Relaxed point defects in Ti3Pd5In (P4/mmm)

Each is one defect in a periodic cell, named by the atoms that it adds and removes. Nearby atoms may have rearranged, and its site needn't be the most stable one. Unless it was free, the lattice is the bulk crystal's, which may come from another functional.

One interstitial C atom (CIn16Pd80Ti48), relaxed in r2SCAN with the lattice free:
145
Lattice="-6.5137 0 0 -6.5137 6.5137 0 16.2844 -16.2843 -54.369" pbc="T T T"
Ti 9.948 -16.108 -54.36
Ti 12.854 -16.108 -54.36
C 11.401 -14.655 -54.36
Ti 9.948 -13.201 -54.36
Ti 12.854 -13.201 -54.36
Ti 8.144 -11.398 -52.839
Ti 8.144 -14.655 -52.735
Ti 4.887 -11.398 -52.735
Ti 11.401 -14.655 -52.363
Pd 6.618 -12.924 -51.344
Pd 9.67 -12.924 -51.344
Pd 6.618 -9.872 -51.344
Pd 9.67 -9.872 -51.344
In 8.144 -14.655 -49.505
In 4.887 -11.398 -49.505
In 11.401 -14.655 -49.416
In 8.144 -11.398 -49.436
Pd 9.775 -13.028 -47.763
Pd 13.027 -13.028 -47.763
Pd 3.261 -9.767 -47.763
Pd 6.514 -9.767 -47.763
Ti 4.887 -11.398 -46.261
Ti 1.631 -8.141 -46.261
Ti 4.887 -8.141 -46.25
Ti 8.144 -11.398 -46.242
Pd 6.516 -13.026 -44.994
Pd 9.772 -13.026 -44.994
Pd 3.259 -9.77 -44.994
Pd 6.516 -9.77 -44.994
Pd 4.887 -11.398 -43.4
Pd 8.144 -11.398 -43.399
Pd 1.631 -8.141 -43.4
Pd 4.887 -8.141 -43.397
Ti 3.259 -9.769 -42.034
Ti 6.516 -9.769 -42.034
Ti 0.002 -6.512 -42.034
Ti 3.259 -6.512 -42.034
Pd 4.887 -11.398 -40.669
Pd 8.144 -11.398 -40.668
Pd 1.631 -8.141 -40.669
Pd 4.887 -8.141 -40.667
Pd 3.259 -9.77 -39.074
Pd 6.516 -9.77 -39.074
Pd 0.002 -6.512 -39.074
Pd 3.259 -6.512 -39.074
Ti 1.631 -8.141 -37.816
Ti 4.887 -8.141 -37.816
Ti -1.626 -4.884 -37.816
Ti 1.631 -4.884 -37.815
Pd 3.259 -9.769 -36.307
Pd 6.516 -9.769 -36.307
Pd 0.002 -6.513 -36.307
Pd 3.259 -6.513 -36.307
In 1.631 -8.141 -34.605
In 4.887 -8.141 -34.605
In -1.626 -4.884 -34.605
In 1.631 -4.884 -34.605
Pd 3.259 -9.769 -32.903
Pd 6.516 -9.769 -32.903
Pd 0.002 -6.512 -32.903
Pd 3.259 -6.512 -32.903
Ti 1.631 -8.141 -31.394
Ti 4.887 -8.141 -31.394
Ti -1.626 -4.884 -31.394
Ti 1.631 -4.884 -31.394
Pd 0.002 -6.512 -30.136
Pd 3.259 -6.512 -30.136
Pd -3.255 -3.256 -30.136
Pd 0.002 -3.256 -30.136
Pd 1.631 -8.141 -28.541
Pd 4.887 -8.141 -28.541
Pd -1.626 -4.884 -28.541
Pd 1.631 -4.884 -28.541
Ti 0.002 -6.512 -27.176
Ti 3.259 -6.512 -27.176
Ti -3.255 -3.256 -27.176
Ti 0.002 -3.256 -27.176
Pd -1.626 -4.884 -25.811
Pd 1.631 -4.884 -25.811
Pd -4.883 -1.627 -25.811
Pd -1.626 -1.627 -25.811
Pd 0.002 -6.513 -24.216
Pd 3.259 -6.513 -24.216
Pd -3.255 -3.256 -24.216
Pd 0.002 -3.256 -24.216
Ti -1.626 -4.884 -22.958
Ti 1.631 -4.884 -22.958
Ti -4.883 -1.627 -22.958
Ti -1.626 -1.627 -22.958
Pd -3.255 -3.256 -21.449
Pd 0.002 -3.256 -21.449
Pd -6.512 0.001 -21.449
Pd -3.255 0.001 -21.449
In -1.626 -4.884 -19.747
In 1.631 -4.884 -19.747
In -4.883 -1.627 -19.747
In -1.626 -1.627 -19.747
Pd -3.255 -3.256 -18.045
Pd 0.002 -3.256 -18.045
Pd -6.511 0.001 -18.045
Pd -3.255 0.001 -18.045
Ti -1.626 -4.884 -16.536
Ti 1.631 -4.884 -16.536
Ti -4.883 -1.627 -16.536
Ti -1.626 -1.627 -16.537
Pd -3.255 -3.255 -15.278
Pd 0.002 -3.255 -15.278
Pd -6.512 0.001 -15.278
Pd -3.255 0.001 -15.278
Pd -4.883 -1.627 -13.683
Pd -1.626 -1.627 -13.684
Pd -8.14 1.63 -13.683
Pd -4.883 1.63 -13.684
Ti -3.255 -3.256 -12.318
Ti 0.002 -3.256 -12.318
Ti -6.512 0.001 -12.318
Ti -3.255 0.001 -12.318
Pd -4.883 -1.627 -10.952
Pd -1.626 -1.627 -10.953
Pd -8.14 1.63 -10.952
Pd -4.883 1.63 -10.955
Pd -6.512 0.001 -9.358
Pd -3.254 0.001 -9.358
Pd -9.768 3.259 -9.358
Pd -6.512 3.259 -9.358
Ti -4.883 -1.627 -8.091
Ti -1.626 -1.627 -8.11
Ti -8.14 1.63 -8.091
Ti -4.883 1.63 -8.101
Pd -6.509 0.004 -6.589
Pd -3.257 0.004 -6.589
Pd -6.509 3.256 -6.589
Pd -3.257 3.256 -6.589
In -4.883 1.63 -4.936
In -8.14 4.887 -4.916
In -8.14 1.63 -4.846
In -11.397 4.887 -4.846
Pd -3.152 -0.101 -3.008
Pd -0.1 -0.101 -3.008
Pd -9.666 3.36 -3.008
Pd -6.614 3.36 -3.008
Ti -4.883 1.63 -1.989
Ti -8.14 1.63 -1.617
Ti -11.397 4.887 -1.617
Ti -8.14 4.887 -1.512
